Relaxed structures: Fm-3m CdF2(110) on F-43m SiC(110)

2 cells of CdF2(110) on 3 of SiC(110), with [001] along [1-1-2]; the film is strained by −0.9% and −0.9% in the plane and +1.2% along its normal. The learned potential PET-MAD placed the film on the substrate, for up to three pairs of terminations. DFT then relaxed up to 6 Å on each side of the interface, with the rest of the substrate held and the rest of the film rigid, and the same atoms of each slab alone.

The interface (36 C, 20 Cd, 40 F and 36 Si atoms), relaxed in r2SCAN+rVV10:
132
Lattice="3.0762 4.3503 0 -6.1523 4.3503 0 0 0 50.4" pbc="T T F"
C -0.002 1.129 6.975
C -3.079 5.479 6.975
C -0.002 5.479 6.975
Si -1.542 1.952 7.212
Si -4.618 6.303 7.212
Si -1.542 6.303 7.212
Si -0.001 0.003 8.444
Si -3.077 4.353 8.444
Si -0.001 4.353 8.444
C -4.616 3.291 8.482
C -1.54 3.291 8.482
C 1.536 3.291 8.482
C -0.002 1.084 10.026
C -3.078 5.435 10.026
C -0.002 5.435 10.026
Si -1.539 2.173 10.052
Si 1.537 2.173 10.052
Si -1.539 6.523 10.052
Si -0.001 0.002 11.566
C -4.616 3.267 11.57
C -1.54 3.267 11.57
C 1.536 3.267 11.57
Si -3.077 4.353 11.566
Si -0.001 4.353 11.566
C 0 1.088 13.105
Si -1.538 2.175 13.105
Si 1.538 2.175 13.105
C -3.076 5.438 13.105
C 0 5.438 13.105
Si -1.538 6.525 13.105
Si 0 0 14.643
C -4.614 3.263 14.643
C -1.538 3.263 14.643
C 1.538 3.263 14.643
Si -3.076 4.35 14.643
Si 0 4.35 14.643
C 0 1.088 16.181
Si -1.538 2.175 16.181
Si 1.538 2.175 16.181
C -3.076 5.438 16.181
C 0 5.438 16.181
Si -1.538 6.525 16.181
Si 0 0 17.719
C -4.614 3.263 17.719
C -1.538 3.263 17.719
C 1.538 3.263 17.719
Si -3.076 4.35 17.719
Si 0 4.35 17.719
C 0 1.089 19.262
Si -1.537 2.178 19.264
Si 1.54 2.177 19.264
C -3.076 5.437 19.258
C 0.001 5.44 19.256
Si -1.539 6.525 19.26
Si 0 0.002 20.803
C -1.533 3.26 20.797
C 1.54 3.262 20.804
Si -3.074 4.342 20.794
Si 0.001 4.353 20.794
C -1.543 7.61 20.799
C -3.082 5.432 22.34
C 0.005 5.463 22.332
Si -1.546 6.508 22.34
C 0.004 1.105 22.359
Si -1.534 2.199 22.39
Si -4.607 6.516 22.354
C -4.621 3.282 23.83
C 1.542 3.321 23.813
Si -3.061 4.239 23.786
Si -0.016 4.277 23.756
Si -3.069 8.638 23.796
C -1.527 3.31 23.863
F -3.21 5.141 25.188
F 0.144 5.123 25.21
F 0.032 0.712 25.308
Cd -1.51 6.629 25.752
Cd 1.258 2.774 25.879
F -3.19 6.864 27.288
F -3.477 3.911 27.562
F -1.05 5.554 27.621
F 0.102 2.318 27.709
F 1.539 4.527 27.814
Cd -2.143 2.272 27.86
Cd -5.476 4.526 27.945
Cd -2.125 5.612 29.644
F -1.381 3.459 29.665
Cd 0.925 3.462 29.748
F -4.442 5.61 29.681
F 0.194 5.644 29.85
F -2.897 7.752 29.815
Cd -2.103 2.388 31.655
F 0.208 2.395 31.655
Cd -5.179 4.563 31.655
F -2.868 4.57 31.655
F 1.739 4.56 31.655
F -1.337 6.735 31.655
F -1.337 3.472 33.58
Cd 0.974 3.476 33.58
F -4.413 5.648 33.58
Cd -2.103 5.651 33.58
F 0.208 5.658 33.579
F -2.868 7.833 33.579
Cd -2.103 2.388 35.505
F 0.208 2.395 35.504
Cd -5.179 4.563 35.505
F -2.868 4.57 35.504
F 1.739 4.56 35.505
F -1.337 6.735 35.505
F -1.337 3.472 37.429
Cd 0.974 3.476 37.429
F -4.413 5.648 37.429
Cd -2.103 5.651 37.429
F 0.208 5.658 37.429
F -2.868 7.833 37.429
Cd -2.104 2.389 39.319
Cd -5.181 4.565 39.319
F 0.209 2.399 39.352
F -2.867 4.574 39.352
F 1.734 4.557 39.351
F -1.342 6.732 39.351
F -1.33 3.487 41.228
F 0.194 5.64 41.223
F -4.406 5.662 41.228
F -2.882 7.815 41.223
Cd 0.97 3.476 41.355
Cd -2.106 5.651 41.355
Cd -2.107 2.384 43.038
Cd -5.183 4.559 43.038
F 0.165 2.338 43.224
F -2.911 4.514 43.224
F 1.774 4.606 43.229
F -1.302 6.781 43.229

The strained slab of Fm-3m CdF2(110) alone (20 Cd and 40 F atoms), relaxed in r2SCAN+rVV10:
60
Lattice="3.0762 4.3503 0 -6.1523 4.3503 0 0 0 30.72" pbc="T T F"
F -1.274 3.52 6.691
F 0.198 5.599 6.69
F -4.348 5.694 6.691
F -2.88 7.775 6.691
Cd 1 3.471 6.872
Cd -2.076 5.648 6.872
Cd -2.076 2.384 8.564
Cd -5.152 4.56 8.565
F 0.224 2.374 8.675
F -2.851 4.549 8.674
F 1.776 4.569 8.675
F -1.299 6.745 8.675
F -1.313 3.464 10.546
F -4.388 5.638 10.548
F 0.237 5.654 10.547
F -2.839 7.831 10.547
Cd 1.001 3.471 10.584
Cd -2.075 5.647 10.584
Cd -2.074 2.383 12.472
F 0.236 2.39 12.471
Cd -5.151 4.558 12.472
F -2.84 4.565 12.471
F 1.767 4.555 12.472
F -1.309 6.73 12.472
F -1.309 3.467 14.397
Cd 1.002 3.471 14.397
F -4.385 5.643 14.397
Cd -2.074 5.646 14.397
F 0.236 5.653 14.396
F -2.84 7.828 14.396
Cd -2.074 2.383 16.321
F 0.236 2.39 16.321
Cd -5.151 4.558 16.321
F -2.84 4.565 16.321
F 1.767 4.555 16.321
F -1.309 6.73 16.321
F -1.309 3.467 18.246
Cd 1.002 3.471 18.246
F -4.385 5.643 18.246
Cd -2.074 5.646 18.246
F 0.236 5.653 18.246
F -2.84 7.828 18.246
Cd -2.076 2.384 20.136
Cd -5.152 4.559 20.136
F 0.237 2.394 20.168
F -2.839 4.569 20.168
F 1.762 4.552 20.167
F -1.314 6.727 20.167
F -1.302 3.482 22.045
F 0.223 5.634 22.04
F -4.378 5.657 22.045
F -2.854 7.81 22.04
Cd 0.999 3.471 22.172
Cd -2.078 5.646 22.172
Cd -2.079 2.379 23.854
Cd -5.155 4.554 23.854
F 0.193 2.333 24.041
F -2.883 4.509 24.041
F 1.802 4.601 24.045
F -1.274 6.776 24.045
